Relaxed point defects in Ca7SnN6 (Ibam)

Each is one defect in a periodic cell, named by the atoms that it adds and removes. Nearby atoms may have rearranged, and its site needn't be the most stable one. Unless it was free, the lattice is the bulk crystal's, which may come from another functional.

Pt in place of one Sn atom (Ca42N36PtSn5, charge +3, atomic moments summing to 0.8 μB), loosely relaxed in r2SCAN:
84
Lattice="0 11.7651 0 0 0 -12.6687 -9.5078 5.8826 -6.3343" pbc="T T T"
Ca -8.791 9.215 -17.294
Ca -7.256 15.12 -17.339
N -8.257 13.15 -16.718
Ca -6.349 11.78 -15.817
Pt -6.6 6.095 -15.531
N -5.248 7.4 -15.048
N -7.694 16.332 -15.045
N -8.282 10.389 -14.913
N -4.477 13.191 -14.932
Ca -3.917 9.244 -14.267
Ca -8.826 14.38 -14.282
Ca -2.454 2.634 -14.221
Ca -5.662 15.017 -14.208
Ca -7.091 8.664 -14.025
N -2.517 7.686 -12.755
N -3.989 4.147 -12.731
Ca -1.858 5.367 -12.727
Ca -4.635 6.493 -12.699
N -5.604 10.041 -12.676
Ca -4.985 12.363 -12.667
N -7.133 13.632 -12.708
Ca -8.155 5.348 -12.628
N -8.775 7.689 -12.596
Ca -1.322 11.235 -12.592
Ca -7.738 11.284 -12.641
N -0.585 1.781 -12.431
Ca -0.875 8.445 -11.082
Ca -4.027 9.184 -11.074
Ca -8.722 14.39 -11.056
Ca -2.368 2.618 -10.981
Ca -5.551 15.082 -11.042
Ca -7.19 8.521 -10.943
N -1.267 4.615 -10.543
N -5.118 7.239 -10.474
N -1.942 10.382 -10.373
N -8.245 10.501 -10.434
N -4.467 13.135 -10.432
N -7.665 16.314 -10.412
Ca -3.181 5.904 -9.659
Sn -6.364 5.889 -9.519
Sn -0.027 5.897 -9.486
Ca -6.371 11.807 -9.475
Sn -3.24 11.761 -9.491
Ca -0.226 11.666 -9.364
N -5.035 4.521 -8.686
N -1.928 1.365 -8.574
N -1.341 7.2 -8.572
N -4.535 10.433 -8.579
N -7.629 7.219 -8.524
N -8.254 13.091 -8.468
Ca -3.997 2.576 -7.975
Ca -2.48 9.119 -7.963
Ca -5.609 8.525 -7.9
Ca -7.116 15.012 -7.91
Ca -0.8 3.275 -7.826
Ca -8.778 9.097 -7.782
Ca -4.414 5.411 -6.603
N -0.757 10.014 -6.443
N -2.416 4.134 -6.252
Ca -7.998 6.367 -6.331
Ca -1.753 6.484 -6.295
N -3.883 7.746 -6.32
Ca -4.957 11.168 -6.3
Ca -7.684 12.311 -6.262
Ca -1.392 12.358 -6.298
N -5.561 13.499 -6.344
N -8.748 15.887 -6.313
N -7.089 9.829 -6.169
Ca -3.92 2.562 -4.797
Ca -2.352 9.22 -4.759
Ca -5.454 8.484 -4.694
Ca -0.796 3.311 -4.627
N -5.896 5.48 -4.585
N -4.998 4.597 -4.401
N -1.901 1.351 -4.086
N -1.301 7.281 -4.022
N -4.424 10.418 -4.044
Ca -3.122 5.949 -3.177
Ca -0.014 0.018 -3.134
Sn -0.015 5.901 -3.109
Sn -3.178 11.805 -3.133
N -1.334 4.513 -2.274
N -1.892 10.519 -2.144
Ca -0.781 8.548 -1.608

Ni in place of one Sn atom (Ca42N36NiSn5, charge -2), loosely relaxed in r2SCAN:
84
Lattice="0 11.7651 0 0 0 -12.6687 -9.5078 5.8826 -6.3343" pbc="T T T"
Ca -8.696 9.157 -17.35
Ca -7.149 15.195 -17.259
N -8.224 13.107 -16.765
N -7.636 7.274 -16.521
Ca -9.408 5.88 -15.839
Ni -6.341 5.882 -15.84
Ca -6.34 11.761 -15.839
N -5.044 7.276 -15.151
N -7.634 16.253 -15.155
N -8.227 10.422 -14.904
N -4.454 13.108 -14.908
Ca -5.531 3.43 -14.414
Ca -7.147 8.334 -14.415
Ca -2.431 2.65 -14.276
Ca -3.985 9.16 -14.321
Ca -8.702 14.377 -14.321
Ca -8.121 5.305 -12.769
Ca -4.56 6.464 -12.772
N -0.769 1.788 -12.674
N -3.923 4.14 -12.658
N -8.756 7.631 -12.657
N -2.401 7.67 -12.664
Ca -7.684 11.168 -12.689
Ca -1.373 11.208 -12.693
Ca -4.993 12.366 -12.688
N -7.131 13.541 -12.653
Ca -1.795 5.326 -12.647
N -5.548 9.994 -12.649
Ca -7.097 8.505 -11.113
Ca -0.739 8.537 -11.062
Ca -3.926 9.129 -11.087
Ca -8.753 14.398 -11.089
Ca -5.578 15.03 -11.116
Ca -2.376 2.6 -11.048
N -5.072 7.198 -10.484
N -1.917 10.427 -10.461
N -7.608 16.333 -10.489
N -1.296 4.524 -10.399
N -8.229 10.412 -10.436
N -4.452 13.119 -10.435
Ca -9.488 5.882 -9.504
Sn -6.34 5.882 -9.502
Ca -3.194 5.882 -9.503
Sn -0.005 5.882 -9.502
Ca -6.339 11.764 -9.504
Sn -3.172 11.764 -9.502
N -1.293 7.241 -8.605
N -4.455 10.411 -8.572
N -8.225 13.116 -8.572
N -1.914 1.336 -8.545
N -5.075 4.568 -8.513
N -7.606 7.198 -8.52
Ca -2.379 9.16 -7.955
Ca -3.926 2.637 -7.915
Ca -0.747 3.234 -7.944
Ca -5.582 8.501 -7.891
Ca -8.757 9.123 -7.915
Ca -7.102 15.03 -7.891
Ca -1.795 6.442 -6.354
N -7.133 9.993 -6.353
N -2.402 4.097 -6.342
N -3.922 7.634 -6.347
N -0.771 9.982 -6.33
Ca -4.994 11.165 -6.316
Ca -1.378 12.325 -6.316
Ca -7.687 12.367 -6.317
N -5.546 13.539 -6.35
N -8.755 15.903 -6.347
Ca -4.556 5.308 -6.234
Ca -8.12 6.462 -6.232
Ca -3.977 2.616 -4.683
Ca -0.793 3.279 -4.715
Ca -2.425 9.116 -4.726
Ca -5.532 8.336 -4.59
N -1.876 1.358 -4.063
N -1.256 7.22 -4.126
N -4.454 10.424 -4.101
N -5.045 4.489 -3.849
Ca -3.273 5.88 -3.162
Sn -0.002 5.881 -3.168
Sn -3.166 11.765 -3.168
N -1.878 10.405 -2.27
N -1.258 4.544 -2.21
Ca -0.794 8.484 -1.621

Ni in place of one Sn atom (Ca42N36NiSn5, atomic moments summing to 1.6 μB), relaxed in r2SCAN:
84
Lattice="0 11.7651 0 0 0 -12.6687 -9.5078 5.8826 -6.3343" pbc="T T T"
Ca -8.713 9.13 -17.342
Ca -7.152 15.142 -17.313
N -8.23 13.147 -16.729
N -7.546 7.149 -16.604
Ca -9.462 5.881 -15.834
Ni -6.339 5.883 -15.837
Sn -9.507 11.767 -15.836
Ca -6.34 11.767 -15.839
N -5.133 7.15 -15.074
N -7.544 16.382 -15.075
N -8.231 10.385 -14.942
N -4.447 13.147 -14.944
Ca -7.155 8.387 -14.362
Ca -5.529 15.14 -14.358
Ca -3.968 9.132 -14.331
Ca -8.715 14.403 -14.334
Ca -2.396 2.611 -14.242
N -3.933 4.118 -12.677
Ca -8.112 5.322 -12.706
Ca -1.804 5.314 -12.679
Ca -4.567 6.444 -12.713
N -8.747 7.648 -12.677
N -2.438 7.661 -12.72
N -5.558 9.968 -12.714
Ca -7.693 11.177 -12.711
Ca -1.367 11.196 -12.659
Ca -4.987 12.354 -12.707
N -7.12 13.565 -12.72
N -0.735 1.781 -12.62
Ca -7.108 8.511 -11.098
Ca -0.776 8.494 -11.099
Ca -3.945 9.143 -11.106
Ca -8.729 14.383 -11.106
Ca -5.566 15.026 -11.095
Ca -2.378 2.607 -11.024
N -5.062 7.216 -10.458
N -8.226 10.438 -10.461
N -4.453 13.093 -10.46
N -7.618 16.315 -10.455
N -1.282 4.552 -10.44
N -1.896 10.391 -10.408
Ca -9.502 5.882 -9.501
Sn -6.34 5.885 -9.502
Ca -3.179 5.882 -9.505
Ca -6.339 11.765 -9.501
Sn -3.169 11.765 -9.501
N -1.893 1.375 -8.595
N -1.281 7.216 -8.564
N -5.065 4.55 -8.546
N -7.615 7.216 -8.544
N -4.455 10.438 -8.547
N -8.224 13.093 -8.547
Ca -2.384 9.153 -7.976
Ca -3.95 2.621 -7.897
Ca -0.781 3.279 -7.906
Ca -5.57 8.507 -7.908
Ca -8.737 9.14 -7.895
Ca -7.116 15.029 -7.911
N -0.731 9.986 -6.387
N -2.44 4.101 -6.281
Ca -4.565 5.324 -6.297
Ca -8.117 6.443 -6.291
Ca -1.805 6.45 -6.323
N -3.93 7.651 -6.329
N -7.123 9.97 -6.289
Ca -4.985 11.175 -6.294
Ca -1.368 12.334 -6.347
Ca -7.694 12.356 -6.298
N -5.557 13.561 -6.284
N -8.749 15.88 -6.328
Ca -2.39 9.159 -4.763
Ca -3.964 2.639 -4.67
Ca -0.789 3.273 -4.692
Ca -5.523 8.384 -4.642
N -1.888 1.331 -4.105
N -1.276 7.257 -4.077
N -4.45 10.385 -4.062
N -5.136 4.618 -3.934
Ca -3.217 5.881 -3.168
Sn -0.002 5.882 -3.169
Sn -3.173 11.765 -3.168
N -1.278 4.509 -2.264
N -1.892 10.432 -2.23
Ca -0.792 8.491 -1.643

Ni in place of one Sn atom (Ca42N36NiSn5, charge +2), loosely relaxed in r2SCAN:
84
Lattice="0 11.7651 0 0 0 -12.6687 -9.5078 5.8826 -6.3343" pbc="T T T"
Ca -8.792 9.248 -17.373
N -8.23 13.159 -16.753
Ni -5.918 6.018 -16.089
N -7.503 5.428 -15.85
Sn -9.497 11.771 -15.851
Ca -6.311 11.787 -15.935
N -5.119 7.367 -15.221
N -8.21 10.324 -15.035
N -4.449 13.185 -14.953
N -7.788 16.246 -15.029
Ca -5.5 3.417 -14.421
Ca -3.891 9.191 -14.33
Ca -2.371 2.627 -14.234
Ca -7.021 8.511 -14.215
Ca -8.779 14.308 -14.246
N -3.968 4.189 -12.759
N -2.451 7.71 -12.763
Ca -5.028 12.348 -12.766
Ca -1.839 5.374 -12.685
Ca -4.583 6.517 -12.722
N -8.741 7.648 -12.723
N -5.605 9.936 -12.745
Ca -7.736 11.175 -12.732
N -7.15 13.533 -12.679
Ca -8.172 5.32 -12.633
Ca -1.354 11.223 -12.601
N -0.611 1.783 -12.493
Ca -5.55 15.06 -11.153
Ca -7.155 8.492 -11.051
Ca -0.799 8.488 -11.088
Ca -3.998 9.17 -11.108
Ca -2.381 2.616 -11.007
Ca -8.665 14.327 -11.015
N -4.454 13.117 -10.561
N -1.285 4.596 -10.495
N -5.076 7.232 -10.46
N -8.231 10.45 -10.474
N -1.954 10.389 -10.377
N -7.625 16.312 -10.447
Ca -6.367 11.8 -9.615
Ca -9.492 5.897 -9.451
Sn -6.338 5.886 -9.511
Ca -3.18 5.901 -9.495
Sn -9.486 11.776 -9.484
Sn -3.274 11.787 -9.525
Ca -0.327 11.63 -9.235
N -1.992 1.384 -8.569
N -4.56 10.448 -8.632
N -8.188 13.116 -8.584
N -5.057 4.586 -8.54
N -7.622 7.209 -8.536
N -1.266 7.194 -8.543
Ca -5.578 8.501 -7.955
Ca -2.467 9.123 -7.985
Ca -3.948 2.683 -7.878
Ca -0.757 3.254 -7.894
Ca -8.717 9.142 -7.867
Ca -7.078 15.036 -7.939
N -0.779 10.091 -6.497
N -3.878 7.722 -6.399
Ca -4.958 11.251 -6.39
N -8.739 15.878 -6.354
N -2.401 4.094 -6.309
Ca -4.512 5.375 -6.304
Ca -8.06 6.386 -6.343
Ca -1.785 6.443 -6.315
Ca -7.694 12.357 -6.326
Ca -1.424 12.408 -6.271
N -5.581 13.59 -6.294
N -7.091 9.918 -6.213
Ca -5.387 8.574 -4.765
Ca -2.303 9.223 -4.795
Ca -3.929 2.639 -4.691
Ca -0.786 3.329 -4.669
Ca -7.101 15.13 -4.744
N -4.339 10.505 -4.187
N -1.254 7.266 -4.08
N -1.824 1.403 -4.017
N -4.987 4.584 -4.007
Sn -3.134 11.822 -3.155
Ca -3.092 5.937 -3.107
N -1.244 4.534 -2.22
N -1.875 10.496 -2.18
Ca -0.741 8.552 -1.623

Ni in place of one Sn atom (Ca42N36NiSn5, charge +4), loosely relaxed in r2SCAN:
84
Lattice="0 11.7651 0 0 0 -12.6687 -9.5078 5.8826 -6.3343" pbc="T T T"
Ca -7.154 15.03 -17.383
Ca -8.724 9.18 -17.289
N -8.256 13.103 -16.762
N -6.913 7.434 -16.17
Ni -6.346 5.676 -15.823
Ca -6.34 11.752 -15.844
N -5.759 7.452 -15.525
N -7.499 16.28 -15.128
N -8.288 10.405 -14.881
N -4.422 13.103 -14.909
Ca -3.954 9.183 -14.387
Ca -8.72 14.343 -14.326
Ca -5.531 15.019 -14.287
Ca -2.353 2.56 -14.201
Ca -7.2 8.645 -14.014
N -2.594 7.644 -12.873
N -5.579 9.918 -12.761
N -3.93 4.123 -12.696
Ca -8.086 5.291 -12.683
Ca -1.834 5.318 -12.684
Ca -4.972 12.295 -12.7
N -7.094 13.578 -12.706
Ca -4.62 6.407 -12.553
N -8.751 7.618 -12.57
Ca -1.339 11.202 -12.646
Ca -7.734 11.271 -12.641
N -0.576 1.763 -12.47
Ca -3.962 9.143 -11.154
Ca -0.813 8.441 -11.134
Ca -8.703 14.359 -11.09
Ca -5.545 15 -11.091
Ca -2.357 2.586 -10.987
Ca -7.169 8.465 -10.942
N -4.435 13.074 -10.484
N -7.599 16.286 -10.464
N -1.288 4.552 -10.438
N -5.032 7.227 -10.377
N -1.883 10.359 -10.395
N -8.214 10.453 -10.449
Ca -9.493 5.882 -9.581
Sn -6.335 5.846 -9.501
Sn -0.023 5.886 -9.499
Ca -0.079 11.671 -9.477
Sn -9.5 11.751 -9.484
Ca -6.338 11.777 -9.506
Sn -3.177 11.752 -9.516
Ca -3.182 5.876 -9.421
N -1.857 1.355 -8.627
N -7.635 7.226 -8.62
N -4.466 10.454 -8.553
N -5.077 4.529 -8.523
N -1.276 7.203 -8.542
N -8.237 13.077 -8.53
Ca -5.501 8.458 -8.063
Ca -2.389 9.14 -8.001
Ca -3.972 2.602 -7.903
Ca -0.85 3.309 -7.885
Ca -8.713 9.145 -7.853
Ca -7.136 15.01 -7.922
N -0.676 9.988 -6.457
Ca -8.062 6.409 -6.448
N -3.917 7.619 -6.428
Ca -4.937 11.282 -6.365
Ca -1.351 12.335 -6.352
Ca -4.587 5.293 -6.306
Ca -1.812 6.447 -6.314
Ca -7.705 12.306 -6.309
N -5.579 13.581 -6.287
N -8.757 15.878 -6.314
N -2.49 4.101 -6.214
N -7.102 9.929 -6.238
Ca -5.476 8.659 -4.994
Ca -2.313 9.194 -4.786
Ca -3.954 2.584 -4.666
Ca -0.775 3.254 -4.669
N -1.889 1.319 -4.127
N -4.381 10.411 -4.128
N -1.311 7.234 -4.047
N -5.19 4.526 -3.873
Ca -3.086 5.797 -3.172
Sn -3.144 11.773 -3.17
N -1.286 4.48 -2.264
N -1.884 10.436 -2.226
Ca -0.802 8.479 -1.67

Ni in place of one Sn atom (Ca42N36NiSn5, charge -4), loosely relaxed in r2SCAN:
84
Lattice="0 11.7651 0 0 0 -12.6687 -9.5078 5.8826 -6.3343" pbc="T T T"
Ca -8.644 9.26 -17.45
Ca -7.145 15.39 -17.134
N -7.708 7.352 -16.713
N -8.165 13.138 -16.748
Ca -9.359 5.919 -15.849
Sn -9.485 11.788 -15.841
Ca -6.334 11.761 -15.792
Ni -6.359 5.901 -15.133
N -4.973 7.323 -14.959
N -7.707 16.202 -14.971
N -8.205 10.464 -14.878
N -4.464 13.062 -14.876
Ca -5.498 3.47 -14.449
Ca -7.168 8.306 -14.427
Ca -3.984 9.181 -14.232
Ca -8.674 14.338 -14.239
N -0.808 1.774 -12.774
Ca -8.089 5.365 -12.782
Ca -4.581 6.394 -12.771
Ca -1.358 11.201 -12.709
N -3.845 4.03 -12.628
Ca -1.793 5.336 -12.649
N -8.825 7.726 -12.612
N -2.329 7.689 -12.601
Ca -7.677 11.128 -12.628
Ca -5 12.386 -12.632
N -5.519 10.034 -12.549
N -7.156 13.479 -12.544
Ca -2.349 2.606 -11.104
Ca -7.088 8.499 -11.097
Ca -5.589 15.02 -11.119
Ca -0.696 8.555 -11.031
Ca -3.888 9.1 -11.035
Ca -8.781 14.423 -11.038
N -5.048 7.189 -10.453
N -1.878 10.448 -10.474
N -7.611 16.334 -10.473
N -1.258 4.532 -10.412
N -8.24 10.384 -10.368
N -4.431 13.14 -10.376
Ca -9.5 5.89 -9.533
Sn -6.334 5.876 -9.505
Ca -3.165 5.872 -9.508
Sn -3.146 11.752 -9.502
Ca -6.336 11.765 -9.417
N -7.606 7.219 -8.566
N -1.283 7.254 -8.619
N -4.415 10.355 -8.606
N -8.259 13.163 -8.587
N -1.866 1.303 -8.549
N -5.07 4.542 -8.548
Ca -3.904 2.603 -8.03
Ca -0.717 3.236 -7.985
Ca -8.772 9.151 -8.021
Ca -5.575 8.473 -7.895
Ca -2.355 9.161 -7.942
Ca -7.09 15.045 -7.881
N -2.34 4.111 -6.453
N -7.185 10.087 -6.516
N -5.483 13.416 -6.533
Ca -1.793 6.445 -6.369
Ca -4.493 5.242 -6.275
Ca -8.159 6.514 -6.279
N -3.933 7.62 -6.33
N -0.834 9.95 -6.255
Ca -5.011 11.071 -6.334
Ca -1.37 12.302 -6.319
Ca -7.654 12.436 -6.327
N -8.728 15.91 -6.321
Ca -0.819 3.276 -4.765
Ca -4.031 14.235 -4.787
Ca -2.469 9.087 -4.696
Ca -5.515 8.137 -4.463
N -1.904 1.342 -4.08
N -4.935 4.385 -4.062
N -1.285 7.195 -4.135
N -4.502 10.389 -4.081
Ca -3.317 5.838 -3.166
Sn -0.017 5.89 -3.162
Sn -3.183 11.736 -3.169
N -1.871 10.394 -2.284
N -1.299 4.572 -2.215
Ca -2.444 2.641 -1.65
Ca -0.806 8.481 -1.609

Ni in place of one Sn atom (Ca42N36NiSn5, charge -3, atomic moments summing to 1 μB), loosely relaxed in r2SCAN:
84
Lattice="0 11.7651 0 0 0 -12.6687 -9.5078 5.8826 -6.3343" pbc="T T T"
Ca -8.68 9.214 -17.404
Ca -7.149 15.25 -17.193
N -8.203 13.098 -16.762
N -7.681 7.333 -16.627
Ca -9.378 5.889 -15.84
Sn -9.505 11.766 -15.831
Ca -6.334 11.766 -15.818
Ni -6.335 5.88 -15.721
N -4.977 7.333 -15.024
N -7.696 16.194 -15.034
N -8.211 10.441 -14.883
N -4.455 13.086 -14.881
Ca -5.526 3.453 -14.443
Ca -7.15 8.303 -14.443
Ca -3.98 9.203 -14.255
Ca -8.684 14.324 -14.258
Ca -8.109 5.293 -12.783
Ca -4.56 6.455 -12.781
N -0.781 1.79 -12.718
N -3.906 4.102 -12.658
N -8.757 7.646 -12.652
Ca -7.676 11.135 -12.651
Ca -1.362 11.214 -12.693
Ca -1.799 5.333 -12.638
N -2.367 7.679 -12.615
N -5.529 10.021 -12.571
Ca -4.994 12.378 -12.649
N -7.14 13.495 -12.57
Ca -2.36 2.595 -11.072
Ca -7.09 8.5 -11.101
Ca -5.583 15.026 -11.112
Ca -0.725 8.533 -11.029
Ca -3.901 9.12 -11.039
Ca -8.76 14.403 -11.037
N -5.064 7.196 -10.476
N -1.892 10.44 -10.463
N -7.601 16.332 -10.478
N -1.287 4.52 -10.395
N -8.235 10.39 -10.393
N -4.436 13.136 -10.397
Ca -9.488 5.885 -9.512
Sn -6.333 5.881 -9.5
Ca -3.182 5.886 -9.504
Ca -6.335 11.764 -9.474
Sn -3.153 11.759 -9.497
N -1.29 7.24 -8.597
N -4.432 10.384 -8.586
N -8.238 13.142 -8.579
N -1.888 1.314 -8.53
N -5.068 4.559 -8.526
N -7.601 7.202 -8.53
Ca -3.915 2.623 -7.973
Ca -0.725 3.228 -7.96
Ca -8.763 9.131 -7.974
Ca -5.575 8.487 -7.878
Ca -2.369 9.156 -7.932
Ca -7.089 15.038 -7.869
N -2.38 4.077 -6.384
Ca -1.802 6.419 -6.356
N -7.154 10.031 -6.436
N -5.516 13.485 -6.433
N -3.923 7.62 -6.321
N -0.794 9.952 -6.279
Ca -5 11.122 -6.325
Ca -1.359 12.299 -6.309
Ca -7.669 12.392 -6.326
N -8.748 15.897 -6.319
Ca -4.551 5.27 -6.231
Ca -8.118 6.481 -6.231
Ca -3.992 2.547 -4.732
Ca -0.793 3.275 -4.74
Ca -2.44 9.107 -4.696
Ca -5.513 8.27 -4.522
N -1.876 1.357 -4.067
N -1.267 7.201 -4.134
N -4.468 10.429 -4.094
N -4.985 4.429 -3.952
Ca -3.291 5.879 -3.163
Sn -0.008 5.885 -3.16
Sn -3.164 11.761 -3.164
N -1.868 10.403 -2.269
N -1.276 4.563 -2.201
Ca -2.431 2.647 -1.629
Ca -0.802 8.479 -1.601

Ni in place of one Sn atom (Ca42N36NiSn5, charge -1, atomic moments summing to 0.9 μB), loosely relaxed in r2SCAN:
84
Lattice="0 11.7651 0 0 0 -12.6687 -9.5078 5.8826 -6.3343" pbc="T T T"
Ca -8.697 9.122 -17.346
Ca -7.164 15.176 -17.271
N -8.225 13.116 -16.759
N -7.574 7.192 -16.577
Ca -9.446 5.866 -15.846
Ni -6.342 5.879 -15.794
Sn -9.506 11.759 -15.846
Ca -6.338 11.764 -15.845
N -5.052 7.242 -15.111
N -7.625 16.286 -15.119
N -8.227 10.398 -14.924
N -4.448 13.126 -14.923
Ca -7.133 8.381 -14.377
Ca -5.547 15.139 -14.381
Ca -2.407 2.631 -14.269
Ca -3.966 9.153 -14.323
Ca -8.715 14.377 -14.326
N -0.752 1.787 -12.656
N -3.931 4.121 -12.673
Ca -8.125 5.312 -12.745
Ca -1.802 5.321 -12.665
Ca -4.556 6.454 -12.749
N -8.751 7.645 -12.67
N -2.413 7.67 -12.691
N -5.553 9.974 -12.677
Ca -7.684 11.175 -12.7
Ca -1.363 11.203 -12.68
Ca -4.993 12.351 -12.696
N -7.124 13.555 -12.681
Ca -7.103 8.5 -11.102
Ca -0.758 8.51 -11.079
Ca -3.931 9.132 -11.085
Ca -8.739 14.391 -11.082
Ca -5.568 15.027 -11.101
Ca -2.372 2.597 -11.035
N -5.063 7.204 -10.474
N -8.222 10.423 -10.451
N -4.45 13.102 -10.452
N -7.61 16.325 -10.48
N -1.284 4.529 -10.424
N -1.906 10.408 -10.439
Ca -9.496 5.876 -9.509
Sn -6.338 5.881 -9.508
Ca -3.183 5.882 -9.507
Sn -9.505 11.763 -9.507
Ca -6.337 11.766 -9.505
Sn -3.173 11.759 -9.503
N -1.901 1.347 -8.575
N -1.284 7.221 -8.587
N -4.459 10.422 -8.558
N -8.221 13.101 -8.559
N -5.069 4.558 -8.533
N -7.611 7.204 -8.539
Ca -2.386 9.151 -7.97
Ca -3.94 2.626 -7.925
Ca -0.767 3.252 -7.936
Ca -5.573 8.495 -7.899
Ca -8.745 9.13 -7.921
Ca -7.108 15.029 -7.903
N -0.754 9.973 -6.36
N -2.421 4.087 -6.321
Ca -4.552 5.315 -6.274
Ca -8.124 6.45 -6.272
Ca -1.803 6.436 -6.342
N -3.921 7.638 -6.336
N -7.133 9.972 -6.323
Ca -4.994 11.17 -6.306
Ca -1.371 12.321 -6.334
Ca -7.685 12.357 -6.31
N -5.546 13.556 -6.32
N -8.75 15.891 -6.336
Ca -3.976 2.643 -4.676
Ca -0.791 3.281 -4.703
Ca -2.401 9.141 -4.742
Ca -5.508 8.344 -4.602
N -1.883 1.352 -4.087
N -1.262 7.235 -4.106
N -4.451 10.41 -4.092
N -5.103 4.568 -3.907
Ca -3.234 5.894 -3.173
Sn -3.169 11.769 -3.179
N -1.884 10.422 -2.253
N -1.269 4.532 -2.24
Ca -0.787 8.489 -1.636

Ni in place of one Sn atom (Ca42N36NiSn5, charge +1, atomic moments summing to 0.8 μB), relaxed in r2SCAN:
84
Lattice="0 11.7651 0 0 0 -12.6687 -9.5078 5.8826 -6.3343" pbc="T T T"
Ca -8.71 9.143 -17.341
Ca -7.155 15.113 -17.346
N -8.238 13.156 -16.721
N -7.477 7.115 -16.635
Ca -9.475 5.877 -15.825
Ni -6.339 5.883 -15.835
Ca -6.34 11.767 -15.841
N -7.474 4.652 -15.038
N -5.2 7.118 -15.042
N -4.441 13.155 -14.951
N -8.238 10.379 -14.948
Ca -7.159 8.416 -14.33
Ca -3.969 9.142 -14.332
Ca -8.715 14.392 -14.333
Ca -5.526 15.109 -14.325
Ca -2.384 2.593 -14.222
N -2.473 7.66 -12.753
N -3.93 4.111 -12.679
Ca -8.093 5.333 -12.677
Ca -1.811 5.314 -12.691
Ca -4.586 6.434 -12.687
N -8.749 7.655 -12.679
N -5.567 9.959 -12.728
Ca -7.697 11.188 -12.713
Ca -4.981 12.345 -12.709
N -7.11 13.575 -12.733
N -0.7 1.779 -12.584
Ca -1.359 11.197 -12.646
Ca -7.12 8.513 -11.087
Ca -0.788 8.476 -11.118
Ca -3.956 9.151 -11.107
Ca -8.72 14.374 -11.109
Ca -5.552 15.026 -11.082
Ca -2.373 2.608 -11.011
N -1.279 4.564 -10.458
N -8.232 10.447 -10.466
N -4.448 13.085 -10.464
N -5.062 7.223 -10.447
N -1.879 10.382 -10.392
N -7.622 16.305 -10.441
Ca -9.504 5.884 -9.498
Sn -6.34 5.883 -9.502
Ca -3.178 5.88 -9.506
Sn -0.002 5.883 -9.502
Ca -6.339 11.764 -9.502
Sn -3.163 11.765 -9.501
N -1.877 1.385 -8.611
N -5.063 4.539 -8.559
N -7.614 7.223 -8.553
N -1.278 7.202 -8.547
N -4.45 10.446 -8.542
N -8.228 13.084 -8.544
Ca -2.378 9.151 -7.99
Ca -3.96 2.611 -7.892
Ca -0.793 3.294 -7.889
Ca -5.556 8.508 -7.922
Ca -8.727 9.147 -7.892
Ca -7.132 15.028 -7.928
N -0.697 9.992 -6.425
Ca -1.362 12.337 -6.358
Ca -4.584 5.336 -6.327
Ca -8.099 6.431 -6.317
Ca -1.812 6.452 -6.312
N -3.927 7.659 -6.328
N -7.113 9.961 -6.277
Ca -4.981 11.187 -6.293
Ca -7.701 12.346 -6.298
N -5.569 13.571 -6.272
N -8.753 15.871 -6.327
N -2.474 4.105 -6.244
Ca -2.376 9.177 -4.781
Ca -3.966 2.627 -4.672
Ca -0.795 3.272 -4.677
Ca -5.517 8.412 -4.673
N -1.892 1.319 -4.123
N -1.293 7.266 -4.06
N -4.441 10.379 -4.056
N -5.207 4.654 -3.972
Ca -3.204 5.883 -3.17
Sn -0.009 5.881 -3.168
Sn -3.169 11.765 -3.168
N -1.296 4.498 -2.279
N -1.893 10.444 -2.213
Ca -0.797 8.492 -1.655

Ni in place of one Sn atom (Ca42N36NiSn5, charge +3, atomic moments summing to 0.9 μB), loosely relaxed in r2SCAN:
84
Lattice="0 11.7651 0 0 0 -12.6687 -9.5078 5.8826 -6.3343" pbc="T T T"
Ca -8.805 9.255 -17.368
N -8.24 13.165 -16.749
Ni -5.868 6.014 -16.068
Ca -6.313 11.787 -15.935
N -7.49 5.439 -15.828
Sn -9.507 11.776 -15.848
N -5.139 7.361 -15.217
N -8.219 10.331 -15.033
N -4.439 13.184 -14.962
N -7.761 16.266 -15.021
Ca -5.523 15.114 -14.361
Ca -3.87 9.204 -14.315
Ca -2.361 2.615 -14.227
Ca -7.04 8.533 -14.204
Ca -8.804 14.307 -14.249
N -3.98 4.188 -12.76
N -2.47 7.706 -12.785
N -5.604 9.933 -12.751
Ca -5.011 12.336 -12.762
Ca -1.847 5.37 -12.694
Ca -4.59 6.513 -12.703
N -8.737 7.643 -12.731
Ca -7.726 11.199 -12.741
N -7.125 13.571 -12.717
Ca -8.165 5.32 -12.6
Ca -1.352 11.225 -12.594
N -0.609 1.788 -12.492
Ca -7.158 8.5 -11.052
Ca -0.812 8.483 -11.101
Ca -4.005 9.179 -11.103
Ca -5.541 15.063 -11.132
Ca -2.378 2.614 -10.996
Ca -8.645 14.318 -11.018
N -4.454 13.112 -10.564
N -1.291 4.607 -10.502
N -5.078 7.235 -10.459
N -8.231 10.467 -10.496
N -1.953 10.385 -10.368
N -7.631 16.303 -10.424
Ca -6.364 11.8 -9.614
Sn -6.341 5.889 -9.51
Ca -3.184 5.902 -9.501
Sn -9.481 11.776 -9.487
Sn -3.275 11.788 -9.521
Ca -9.491 5.902 -9.447
Ca -0.338 11.641 -9.243
N -1.99 1.39 -8.573
N -4.562 10.454 -8.623
N -8.185 13.11 -8.581
N -5.056 4.583 -8.547
N -7.623 7.223 -8.549
N -1.277 7.187 -8.533
Ca -5.577 8.502 -7.966
Ca -2.475 9.121 -7.993
Ca -7.084 15.039 -7.954
Ca -3.954 2.677 -7.873
Ca -0.767 3.267 -7.887
Ca -8.716 9.146 -7.863
N -0.759 10.086 -6.53
Ca -8.072 6.393 -6.375
N -3.897 7.705 -6.391
Ca -4.957 11.263 -6.387
N -8.734 15.878 -6.351
N -2.426 4.092 -6.281
Ca -4.516 5.368 -6.331
Ca -1.791 6.439 -6.313
Ca -7.7 12.347 -6.329
Ca -1.417 12.402 -6.282
N -5.585 13.604 -6.274
N -7.086 9.914 -6.201
Ca -5.398 8.607 -4.794
Ca -2.288 9.232 -4.807
Ca -7.103 15.083 -4.773
Ca -3.91 2.612 -4.686
Ca -0.778 3.322 -4.666
N -4.334 10.492 -4.179
N -1.25 7.275 -4.08
N -1.823 1.387 -4.034
N -5.02 4.58 -3.991
Sn -3.127 11.815 -3.156
Ca -3.046 5.934 -3.122
N -1.245 4.525 -2.235
N -1.87 10.503 -2.169
Ca -0.739 8.553 -1.632
